Relaxed structures from a DFT study of interstitial H near the interface of pseudomorphic Si0.75Ge0.25 on Si(001)

They can include metastable forms and reference structures, such as a clean host or a free molecule. Learned potentials proposed many of the starting structures, and made any amorphous part.

A periodic cell (Ge30HSi210, charge +1), relaxed in r2SCAN:
241
Lattice="12.174 0 0 0 12.174 0 0 0 32.9198" pbc="T T T"
Si 7.913 0.603 0.684
Si 11.562 1.857 0.689
Si 3.037 3.036 0.707
Si 6.679 4.291 0.686
Ge 10.344 5.48 0.709
Si 1.829 6.688 0.706
Si 5.469 7.929 0.704
Ge 9.121 9.139 0.711
Ge 0.628 10.312 0.688
Si 4.268 11.568 0.712
Ge 0.011 0.029 2.082
Si 3.657 1.22 2.076
Ge 7.309 2.449 2.077
Si 10.969 3.64 2.098
Si 2.406 4.854 2.058
Si 6.105 6.112 2.051
Si 9.751 7.313 2.114
Si 1.229 8.484 2.103
Si 4.856 9.742 2.083
Si 8.471 10.983 2.081
Ge 4.248 5.502 3.432
Si 7.91 6.716 3.431
Si 1.86 0.617 3.461
Si 5.468 1.805 3.453
Si 9.162 3.04 3.465
Si 0.601 4.279 3.455
Si 11.58 7.899 3.47
Si 3.038 9.141 3.46
Si 6.67 10.36 3.455
Ge 10.303 11.576 3.487
Si 6.088 0.012 4.829
Ge 8.532 4.885 4.845
Si 0.002 6.082 4.85
Si 3.608 7.323 4.832
Si 7.295 8.524 4.782
Si 10.967 9.717 4.815
Si 2.462 10.981 4.815
Si 9.724 1.257 4.878
Ge 1.208 2.44 4.863
Ge 4.867 3.632 4.868
Si 7.889 0.661 6.203
Si 6.707 4.258 6.25
Si 10.38 5.47 6.245
Si 1.821 6.687 6.217
Ge 5.477 7.892 6.191
Ge 9.134 9.086 6.194
Ge 0.609 10.381 6.205
Si 4.258 11.627 6.187
Si 11.533 1.833 6.263
Si 3.03 3.054 6.275
Si 12.171 0.034 7.634
Si 3.654 1.232 7.613
Si 7.304 2.45 7.612
Si 10.957 3.658 7.633
Si 2.425 4.88 7.617
Si 6.078 6.06 7.607
Si 9.722 7.254 7.612
Si 1.186 8.508 7.556
Ge 4.88 9.796 7.578
Ge 8.554 11.002 7.582
Si 1.829 0.64 8.98
Si 5.476 1.866 8.969
Si 9.126 3.035 8.991
Si 0.612 4.27 8.997
Si 4.268 5.445 8.972
Si 7.898 6.644 8.961
Ge 11.552 7.919 8.999
Ge 2.979 9.18 8.956
Si 6.716 10.403 8.952
Si 10.375 11.581 9.017
Ge 3.588 7.275 10.343
Ge 7.365 8.556 10.305
Ge 6.119 0.042 10.368
Si 9.734 1.216 10.364
Si 1.246 2.457 10.355
Si 4.853 3.648 10.38
Si 8.499 4.851 10.354
Si 0.025 6.078 10.379
Si 10.951 9.764 10.405
Si 2.365 10.998 10.367
Si 5.386 8.203 11.548
Ge 11.591 1.794 11.745
Si 6.712 4.181 11.732
Ge 10.331 5.497 11.738
Ge 4.205 11.624 11.743
Si 7.961 0.608 11.781
Si 3.035 3.058 11.757
Si 1.797 6.681 11.802
Si 9.142 9.159 11.786
Si 0.602 10.348 11.767
H 5.858 6.99 12.455
Si 7.337 2.408 13.146
Si 2.439 4.862 13.144
Si 9.705 7.323 13.134
Si 1.227 8.531 13.125
Si 3.603 1.259 13.157
Ge 10.961 3.65 13.18
Ge 4.851 9.79 13.213
Si 8.538 10.964 13.158
Si 0.01 12.135 13.165
Si 6.195 5.76 13.384
Si 1.826 0.569 14.523
Ge 5.476 1.811 14.535
Si 9.107 3.056 14.548
Si 0.647 4.252 14.53
Ge 11.551 7.941 14.518
Si 10.359 11.55 14.525
Si 4.217 5.435 14.587
Si 7.97 6.686 14.592
Si 3.004 9.097 14.557
Si 6.746 10.353 14.556
Ge 9.725 1.208 15.923
Ge 1.231 2.41 15.925
Ge 0.021 6.066 15.934
Si 3.663 7.299 15.923
Si 7.307 8.518 15.921
Si 10.946 9.765 15.93
Si 2.431 10.938 15.91
Si 6.086 12.138 15.936
Si 4.873 3.639 15.96
Si 8.541 4.851 15.951
Si 7.883 0.587 17.313
Si 11.562 1.819 17.324
Si 3.066 3.031 17.324
Si 6.702 4.262 17.3
Si 10.348 5.454 17.322
Si 1.862 6.695 17.314
Si 5.486 7.909 17.285
Si 9.133 9.124 17.287
Si 0.607 10.349 17.284
Si 4.252 11.543 17.281
Si 3.662 1.194 18.66
Si 7.301 2.427 18.66
Si 10.959 3.638 18.68
Si 2.447 4.862 18.67
Si 6.09 6.087 18.656
Si 9.741 7.299 18.654
Si 1.224 8.525 18.652
Si 4.868 9.729 18.652
Si 8.516 10.94 18.661
Si 0.002 12.162 18.662
Si 1.83 0.599 20.019
Si 5.48 1.815 20.023
Si 9.127 3.031 20.025
Si 0.616 4.256 20.025
Si 4.27 5.474 20.024
Si 7.916 6.694 20.017
Si 11.571 7.907 20.01
Si 3.045 9.126 20.018
Si 6.692 10.336 20.019
Si 10.347 11.553 20.016
Si 9.739 1.204 21.379
Si 1.223 2.427 21.379
Si 4.873 3.644 21.38
Si 8.521 4.864 21.376
Si 0.003 6.084 21.377
Si 3.654 7.301 21.379
Si 7.303 8.514 21.381
Si 10.958 9.73 21.376
Si 2.439 10.951 21.38
Si 6.091 12.164 21.38
Si 7.915 0.598 22.739
Si 11.567 1.82 22.735
Si 3.046 3.039 22.738
Si 6.698 4.255 22.738
Si 10.349 5.473 22.734
Si 1.827 6.693 22.737
Si 5.478 7.908 22.739
Si 9.132 9.124 22.737
Si 0.609 10.342 22.735
Si 4.263 11.561 22.739
Si 3.654 1.214 24.097
Si 7.307 2.427 24.096
Si 10.958 3.647 24.094
Si 2.435 4.866 24.096
Si 6.087 6.081 24.097
Si 9.74 7.298 24.095
Si 1.218 8.519 24.097
Si 4.871 9.735 24.097
Si 8.524 10.949 24.099
Si 0.001 12.169 24.096
Si 1.826 0.608 25.454
Si 5.48 1.822 25.454
Si 9.132 3.038 25.454
Si 0.608 4.259 25.454
Si 4.261 5.474 25.454
Si 7.914 6.69 25.455
Si 11.565 7.91 25.455
Si 3.044 9.13 25.454
Si 6.697 10.343 25.456
Si 10.35 11.563 25.457
Si 9.74 1.216 26.818
Si 1.218 2.435 26.815
Si 4.87 3.648 26.812
Si 8.52 4.863 26.814
Si -0.001 6.085 26.815
Si 3.652 7.303 26.81
Si 7.307 8.517 26.814
Si 10.958 9.736 26.816
Si 2.436 10.957 26.813
Si 6.086 12.17 26.814
Si 7.91 0.607 28.173
Si 11.567 1.829 28.176
Si 3.045 3.044 28.172
Si 6.692 4.256 28.173
Si 10.345 5.473 28.172
Si 1.827 6.697 28.171
Si 5.479 7.909 28.167
Si 9.131 9.131 28.174
Si 0.611 10.348 28.171
Si 4.259 11.566 28.174
Si 0.005 0.001 29.53
Si 3.652 1.22 29.535
Si 7.299 2.431 29.535
Si 10.956 3.653 29.54
Si 2.437 4.873 29.529
Si 6.079 6.083 29.529
Si 9.734 7.3 29.528
Si 1.222 8.524 29.531
Si 4.873 9.735 29.525
Si 8.521 10.959 29.534
Si 1.828 0.61 30.894
Si 5.473 1.828 30.902
Si 9.124 3.041 30.892
Si 0.615 4.266 30.891
Si 4.256 5.481 30.898
Si 7.902 6.698 30.884
Si 11.564 7.91 30.878
Si 3.053 9.126 30.889
Si 6.691 10.35 30.889
Si 10.351 11.574 30.886
Si 8.495 4.869 32.237
Si 0.019 6.1 32.244
Si 7.276 8.517 32.242
Si 10.953 9.737 32.22
Si 2.472 10.962 32.24
Si 6.085 -0.001 32.257
Si 9.742 1.22 32.258
Si 1.219 2.439 32.253
Si 4.856 3.656 32.262
Si 3.65 7.306 32.265

A periodic cell (Ge30HSi210, charge +1), relaxed in r2SCAN:
241
Lattice="12.174 0 0 0 12.174 0 0 0 32.9198" pbc="T T T"
Si 7.918 0.593 0.688
Si 11.566 1.848 0.692
Si 3.04 3.026 0.71
Si 6.683 4.281 0.69
Ge 10.346 5.47 0.714
Si 1.832 6.678 0.707
Si 5.473 7.919 0.705
Ge 9.124 9.129 0.712
Ge 0.632 10.303 0.689
Si 4.273 11.558 0.713
Ge 0.017 0.019 2.083
Si 3.664 1.208 2.076
Ge 7.313 2.437 2.081
Si 10.971 3.628 2.103
Si 2.409 4.844 2.059
Si 6.109 6.102 2.053
Si 9.754 7.304 2.117
Si 1.232 8.473 2.103
Si 4.86 9.731 2.083
Si 8.477 10.971 2.084
Ge 4.252 5.489 3.433
Si 7.915 6.703 3.433
Si 1.87 0.6 3.46
Si 5.473 1.789 3.457
Si 9.167 3.021 3.472
Si 0.606 4.268 3.456
Si 11.584 7.888 3.472
Si 3.043 9.124 3.458
Si 6.675 10.344 3.455
Ge 10.313 11.559 3.49
Ge 8.538 4.87 4.846
Si 3.614 7.309 4.834
Si 7.3 8.509 4.785
Si 10.978 9.703 4.825
Si 2.467 10.96 4.814
Si 6.092 12.166 4.831
Si 9.728 1.234 4.884
Ge 1.219 2.426 4.857
Ge 4.872 3.618 4.869
Si 0.008 6.071 4.851
Si 7.895 0.625 6.21
Si 6.712 4.241 6.25
Si 10.386 5.457 6.245
Si 1.826 6.675 6.22
Ge 5.482 7.876 6.194
Ge 9.139 9.073 6.196
Ge 0.625 10.357 6.218
Si 4.263 11.594 6.186
Si 11.549 1.809 6.254
Si 3.035 3.041 6.277
Si 0.006 0.017 7.635
Si 3.648 1.2 7.596
Si 7.31 2.425 7.601
Si 10.983 3.637 7.614
Si 2.431 4.87 7.619
Si 6.085 6.043 7.607
Si 9.729 7.244 7.612
Si 1.211 8.489 7.579
Ge 4.884 9.771 7.592
Ge 8.544 10.966 7.608
Si 5.479 1.807 8.941
Si 1.836 0.62 8.986
Si 9.157 2.991 8.956
Si 0.618 4.259 9
Si 4.269 5.448 8.973
Si 7.901 6.644 8.958
Ge 11.558 7.908 8.999
Ge 3.008 9.138 8.993
Si 6.714 10.339 8.989
Si 10.384 11.56 9.014
Si 4.819 3.596 10.319
Si 8.559 4.83 10.29
Ge 6.119 0.005 10.371
Si 9.748 1.195 10.362
Si 1.255 2.446 10.357
Si 0.025 6.071 10.381
Ge 3.645 7.258 10.405
Ge 7.332 8.496 10.373
Si 10.961 9.753 10.407
Si 2.378 10.978 10.372
Si 6.792 3.942 11.518
Ge 11.597 1.787 11.745
Ge 10.331 5.495 11.749
Si 7.97 0.578 11.772
Si 3.04 3.05 11.769
Si 1.799 6.678 11.796
Si 5.472 7.949 11.767
Si 9.149 9.151 11.777
Si 0.608 10.341 11.771
Ge 4.213 11.595 11.756
H 6.421 5.141 12.493
Si 2.439 4.872 13.145
Si 9.705 7.335 13.139
Si 1.234 8.528 13.131
Si 3.605 1.242 13.155
Si 7.35 2.372 13.153
Ge 10.969 3.646 13.178
Ge 4.864 9.754 13.204
Si 8.541 10.947 13.163
Si 0.012 12.131 13.167
Si 5.989 6.379 13.399
Si 1.823 0.577 14.527
Ge 5.463 1.833 14.533
Si 9.107 3.078 14.542
Si 0.649 4.258 14.533
Ge 11.554 7.946 14.521
Si 10.357 11.558 14.526
Si 4.195 5.488 14.598
Si 7.954 6.753 14.601
Si 3.007 9.117 14.564
Si 6.732 10.373 14.562
Ge 9.719 1.223 15.92
Ge 1.23 2.419 15.927
Si 4.88 3.681 15.941
Si 8.507 4.882 15.926
Ge 0.017 6.074 15.936
Si 10.946 9.776 15.934
Si 2.427 10.951 15.915
Si 6.085 12.164 15.938
Si 3.63 7.329 15.954
Si 7.315 8.569 15.954
Si 7.881 0.605 17.316
Si 11.557 1.834 17.323
Si 3.073 3.055 17.31
Si 6.696 4.281 17.3
Si 10.326 5.469 17.304
Si 1.84 6.71 17.338
Si 5.479 7.928 17.291
Si 9.142 9.152 17.311
Si 0.604 10.363 17.289
Si 4.25 11.56 17.282
Si 12.171 0.004 18.664
Si 3.661 1.216 18.655
Si 7.298 2.445 18.66
Si 10.947 3.657 18.671
Si 2.444 4.872 18.673
Si 6.086 6.104 18.659
Si 9.738 7.31 18.656
Si 1.212 8.544 18.666
Si 4.864 9.748 18.658
Si 8.516 10.966 18.674
Si 1.828 0.617 20.015
Si 5.478 1.83 20.023
Si 9.123 3.046 20.026
Si 0.607 4.267 20.021
Si 4.266 5.486 20.027
Si 7.913 6.706 20.02
Si 11.562 7.919 20.02
Si 3.041 9.142 20.023
Si 6.689 10.351 20.024
Si 10.347 11.572 20.026
Si 6.088 0.005 21.383
Si 9.736 1.222 21.385
Si 1.216 2.439 21.378
Si 4.871 3.657 21.383
Si 8.518 4.876 21.379
Si 0.001 6.094 21.38
Si 3.651 7.313 21.381
Si 7.301 8.527 21.384
Si 10.952 9.743 21.382
Si 2.435 10.967 21.381
Si 7.913 0.609 22.743
Si 11.565 1.831 22.739
Si 3.042 3.049 22.738
Si 6.696 4.264 22.741
Si 10.347 5.482 22.736
Si 1.826 6.702 22.74
Si 5.476 7.917 22.741
Si 9.128 9.134 22.743
Si 0.607 10.353 22.737
Si 4.261 11.572 22.741
Si 12.172 0.004 24.099
Si 3.651 1.224 24.098
Si 7.305 2.436 24.099
Si 10.956 3.656 24.098
Si 2.433 4.874 24.098
Si 6.086 6.089 24.099
Si 9.739 7.306 24.098
Si 1.216 8.527 24.098
Si 4.869 9.744 24.098
Si 8.521 10.959 24.103
Si 1.825 0.613 25.457
Si 5.478 1.828 25.456
Si 9.131 3.043 25.457
Si 0.608 4.265 25.457
Si 4.26 5.479 25.456
Si 7.914 6.695 25.457
Si 11.565 7.915 25.457
Si 3.043 9.135 25.456
Si 6.694 10.349 25.459
Si 10.348 11.568 25.46
Si 6.085 0.001 26.817
Si 9.74 1.22 26.821
Si 1.217 2.439 26.817
Si 4.869 3.652 26.815
Si 8.52 4.867 26.817
Si -0.001 6.089 26.818
Si 3.652 7.307 26.812
Si 7.306 8.521 26.815
Si 10.957 9.74 26.818
Si 2.435 10.961 26.815
Si 7.91 0.608 28.175
Si 11.568 1.829 28.179
Si 3.046 3.044 28.175
Si 6.693 4.257 28.176
Si 10.346 5.474 28.175
Si 1.828 6.698 28.173
Si 5.479 7.909 28.169
Si 9.131 9.131 28.176
Si 0.612 10.349 28.174
Si 4.259 11.566 28.177
Si 0.006 0 29.533
Si 3.653 1.22 29.538
Si 7.3 2.43 29.538
Si 10.957 3.652 29.542
Si 2.438 4.872 29.532
Si 6.08 6.082 29.532
Si 9.735 7.299 29.53
Si 1.222 8.524 29.533
Si 4.874 9.734 29.526
Si 8.522 10.958 29.536
Si 1.829 0.606 30.896
Si 5.476 1.824 30.904
Si 9.126 3.037 30.895
Si 0.617 4.261 30.894
Si 4.258 5.476 30.9
Si 7.905 6.693 30.886
Si 11.566 7.905 30.88
Si 3.056 9.122 30.891
Si 6.694 10.346 30.89
Si 10.353 11.57 30.888
Si 8.497 4.863 32.24
Si 0.02 6.093 32.246
Si 7.278 8.511 32.243
Si 10.955 9.732 32.222
Si 2.475 10.956 32.241
Si 9.745 1.215 32.261
Si 1.222 2.434 32.256
Si 4.859 3.65 32.265
Si 3.652 7.3 32.267
Si 6.089 12.167 32.259

A periodic cell (Ge30HSi210, charge +1), relaxed in r2SCAN:
241
Lattice="12.174 0 0 0 12.174 0 0 0 32.9198" pbc="T T T"
Si 7.909 0.595 0.68
Si 11.557 1.851 0.688
Si 3.031 3.029 0.705
Si 6.673 4.284 0.684
Ge 10.336 5.472 0.709
Si 1.822 6.683 0.703
Si 5.462 7.922 0.699
Ge 9.114 9.131 0.707
Ge 0.622 10.306 0.684
Si 4.262 11.562 0.708
Si 6.098 6.106 2.048
Ge 0.007 0.021 2.078
Si 3.653 1.212 2.073
Ge 7.305 2.439 2.072
Si 10.961 3.63 2.098
Si 2.4 4.848 2.054
Si 9.744 7.306 2.111
Si 1.223 8.478 2.101
Si 4.849 9.734 2.077
Si 8.466 10.973 2.079
Si 5.467 1.791 3.448
Ge 4.242 5.494 3.429
Si 7.905 6.706 3.428
Si 6.663 10.344 3.448
Si 1.858 0.604 3.457
Si 9.156 3.024 3.467
Si 0.597 4.27 3.451
Si 11.574 7.891 3.467
Si 3.034 9.132 3.458
Ge 10.302 11.562 3.484
Ge 8.525 4.872 4.841
Si 0 6.074 4.845
Si 3.606 7.316 4.832
Si 7.288 8.511 4.781
Si 10.967 9.706 4.818
Si 2.46 10.969 4.817
Si 6.078 12.165 4.823
Si 9.714 1.236 4.879
Ge 1.206 2.429 4.855
Ge 4.87 3.621 4.857
Si 7.879 0.621 6.2
Si 10.377 5.458 6.234
Si 1.816 6.68 6.214
Ge 5.473 7.88 6.195
Ge 9.128 9.078 6.188
Ge 0.612 10.363 6.213
Si 4.256 11.608 6.192
Si 11.531 1.814 6.252
Si 3.036 3.036 6.259
Si 6.701 4.249 6.25
Si 12.167 0.021 7.633
Si 3.651 1.219 7.608
Si 7.282 2.416 7.587
Si 10.955 3.641 7.614
Si 2.448 4.868 7.59
Si 6.073 6.051 7.616
Si 9.717 7.243 7.597
Si 1.204 8.497 7.575
Ge 4.875 9.779 7.59
Ge 8.53 10.966 7.603
Si 9.114 2.985 8.945
Si 1.83 0.62 8.978
Si 5.468 1.848 8.971
Si 0.639 4.232 8.951
Si 4.257 5.444 8.982
Si 7.903 6.658 8.957
Ge 11.538 7.918 8.985
Ge 3 9.143 8.991
Si 6.703 10.353 8.992
Si 10.368 11.564 9.01
Si 1.258 2.442 10.349
Si 8.421 4.793 10.279
Si 0.097 6.07 10.308
Ge 6.106 0.023 10.37
Si 9.722 1.199 10.359
Si 4.859 3.643 10.373
Ge 3.651 7.27 10.398
Ge 7.296 8.5 10.374
Si 10.954 9.761 10.409
Si 2.376 10.983 10.367
Ge 10.436 5.146 11.476
Ge 11.598 1.755 11.726
Si 7.931 0.652 11.778
Si 3.042 3.05 11.755
Si 6.671 4.258 11.759
Si 1.812 6.667 11.798
Si 5.48 7.886 11.793
Si 9.099 9.242 11.759
Si 0.607 10.34 11.764
Ge 4.213 11.582 11.759
H 9.978 6.48 12.359
Si 3.604 1.241 13.147
Si 7.302 2.462 13.129
Si 2.45 4.859 13.146
Si 6.077 6.076 13.149
Si 1.236 8.527 13.117
Ge 10.975 3.58 13.22
Ge 4.866 9.722 13.183
Si 8.502 11.022 13.169
Si 0.01 12.118 13.17
Si 9.597 7.621 13.355
Si 1.822 0.58 14.521
Ge 5.461 1.837 14.531
Si 9.065 3.077 14.546
Si 0.657 4.268 14.531
Si 4.256 5.482 14.531
Si 10.344 11.574 14.525
Si 7.836 6.712 14.586
Ge 11.592 7.986 14.569
Si 3.01 9.112 14.555
Si 6.709 10.374 14.557
Ge 9.708 1.234 15.923
Ge 1.222 2.422 15.927
Si 4.862 3.687 15.926
Si 8.507 4.894 15.926
Ge 0.006 6.068 15.946
Si 3.646 7.301 15.909
Si 7.28 8.557 15.939
Si 2.422 10.95 15.906
Si 6.07 12.165 15.932
Si 10.938 9.811 15.96
Si 7.867 0.604 17.311
Si 11.548 1.841 17.322
Si 3.067 3.062 17.306
Si 6.683 4.28 17.287
Si 10.314 5.475 17.311
Si 1.855 6.709 17.314
Si 5.455 7.93 17.288
Si 9.117 9.143 17.295
Si 0.607 10.38 17.298
Si 4.239 11.564 17.279
Si 3.65 1.221 18.65
Si 6.076 6.104 18.649
Si 12.165 0.016 18.669
Si 7.287 2.449 18.652
Si 10.939 3.661 18.672
Si 2.434 4.876 18.667
Si 9.728 7.317 18.655
Si 1.211 8.54 18.651
Si 4.849 9.75 18.654
Si 8.502 10.961 18.664
Si 1.822 0.625 20.017
Si 5.468 1.833 20.017
Si 9.111 3.047 20.021
Si 0.6 4.273 20.018
Si 4.258 5.489 20.02
Si 7.9 6.708 20.014
Si 11.559 7.922 20.009
Si 3.03 9.144 20.019
Si 6.677 10.351 20.018
Si 10.334 11.571 20.018
Si 6.077 0.007 21.376
Si 9.725 1.222 21.378
Si 1.208 2.446 21.377
Si 4.861 3.659 21.377
Si 8.508 4.879 21.374
Si 12.165 6.099 21.375
Si 3.642 7.315 21.376
Si 7.29 8.529 21.378
Si 10.945 9.745 21.374
Si 2.425 10.97 21.377
Si 7.902 0.611 22.737
Si 11.554 1.833 22.733
Si 3.033 3.054 22.735
Si 6.686 4.266 22.736
Si 10.337 5.485 22.731
Si 1.816 6.705 22.735
Si 5.466 7.919 22.737
Si 9.12 9.135 22.734
Si 0.597 10.356 22.733
Si 4.251 11.574 22.735
Si 12.162 0.007 24.094
Si 3.641 1.226 24.093
Si 7.295 2.438 24.094
Si 10.946 3.659 24.092
Si 2.424 4.878 24.094
Si 6.076 6.092 24.095
Si 9.729 7.308 24.093
Si 1.207 8.53 24.093
Si 4.86 9.747 24.093
Si 8.512 10.96 24.096
Si 1.815 0.616 25.452
Si 5.468 1.83 25.451
Si 9.121 3.046 25.452
Si 0.598 4.267 25.452
Si 4.251 5.482 25.452
Si 7.904 6.697 25.452
Si 11.555 7.918 25.452
Si 3.034 9.137 25.451
Si 6.686 10.351 25.453
Si 10.338 11.57 25.455
Si 6.075 0.003 26.811
Si 9.73 1.222 26.815
Si 1.207 2.441 26.812
Si 4.859 3.655 26.81
Si 8.51 4.869 26.812
Si 12.163 6.091 26.813
Si 3.642 7.309 26.808
Si 7.297 8.523 26.81
Si 10.947 9.743 26.812
Si 2.425 10.963 26.81
Si 7.901 0.61 28.17
Si 11.558 1.832 28.174
Si 3.036 3.047 28.17
Si 6.683 4.259 28.171
Si 10.336 5.476 28.17
Si 1.818 6.7 28.168
Si 5.47 7.912 28.165
Si 9.121 9.134 28.171
Si 0.602 10.351 28.168
Si 4.25 11.569 28.171
Si 12.17 0.003 29.527
Si 3.643 1.222 29.532
Si 7.29 2.433 29.533
Si 10.947 3.655 29.537
Si 2.428 4.874 29.527
Si 6.07 6.085 29.527
Si 9.725 7.302 29.525
Si 1.212 8.526 29.528
Si 4.864 9.736 29.521
Si 8.512 10.96 29.531
Si 1.82 0.609 30.891
Si 5.466 1.826 30.899
Si 9.116 3.039 30.89
Si 0.608 4.264 30.889
Si 4.248 5.479 30.895
Si 7.895 6.696 30.881
Si 11.556 7.907 30.875
Si 3.046 9.125 30.886
Si 6.683 10.349 30.885
Si 10.344 11.572 30.883
Si 8.487 4.866 32.235
Si 0.011 6.096 32.242
Si 7.268 8.514 32.238
Si 10.946 9.734 32.217
Si 2.465 10.959 32.236
Si 9.736 1.217 32.255
Si 1.212 2.437 32.251
Si 4.849 3.652 32.26
Si 3.641 7.303 32.261
Si 6.079 12.169 32.254
